Relaxed crystal structures

FePt3 (Pm-3m), relaxed in PBE:
{"group": "Pm-3m", "cell": {"a": 3.905}, "sites": [["Fe", "1a", 0, 0, 0], ["Pt", "3c", 0, 0.5, 0.5]]}

Mn3Pt (Pm-3m), relaxed in PBE:
{"group": "Pm-3m", "cell": {"a": 3.722}, "sites": [["Pt", "1a", 0, 0, 0], ["Mn", "3c", 0, 0.5, 0.5]]}

Mn3Ir (Pm-3m), relaxed in PBE:
{"group": "Pm-3m", "cell": {"a": 3.686}, "sites": [["Ir", "1a", 0, 0, 0], ["Mn", "3c", 0, 0.5, 0.5]]}

MnZn3 (P4/mmm), relaxed in PBE:
{"group": "P4/mmm", "cell": {"a": 3.895, "c": 3.657}, "sites": [["Mn", "1a", 0, 0, 0], ["Zn", "1c", 0.5, 0.5, 0], ["Zn", "2e", 0, 0.5, 0.5]]}

MnIr3 (Pm-3m), relaxed in PBE:
{"group": "Pm-3m", "cell": {"a": 3.819}, "sites": [["Mn", "1a", 0, 0, 0], ["Ir", "3c", 0, 0.5, 0.5]]}

FeIr3 (Pm-3m), relaxed in PBE:
{"group": "Pm-3m", "cell": {"a": 3.814}, "sites": [["Fe", "1a", 0, 0, 0], ["Ir", "3c", 0, 0.5, 0.5]]}

Mn3Pd (Pm-3m), relaxed in PBE:
{"group": "Pm-3m", "cell": {"a": 3.786}, "sites": [["Pd", "1a", 0, 0, 0], ["Mn", "3c", 0, 0.5, 0.5]]}

FeRh3 (Pm-3m), relaxed in PBE:
{"group": "Pm-3m", "cell": {"a": 3.792}, "sites": [["Fe", "1a", 0, 0, 0], ["Rh", "3c", 0, 0.5, 0.5]]}

CrAu3 (Pm-3m), relaxed in PBE:
{"group": "Pm-3m", "cell": {"a": 4.117}, "sites": [["Cr", "1a", 0, 0, 0], ["Au", "3c", 0, 0.5, 0.5]]}

Mn3Sb (Pm-3m), relaxed in PBE:
{"group": "Pm-3m", "cell": {"a": 3.881}, "sites": [["Sb", "1a", 0, 0, 0], ["Mn", "3c", 0, 0.5, 0.5]]}

MnPd3 (Pm-3m), relaxed in PBE:
{"group": "Pm-3m", "cell": {"a": 3.923}, "sites": [["Mn", "1a", 0, 0, 0], ["Pd", "3c", 0, 0.5, 0.5]]}
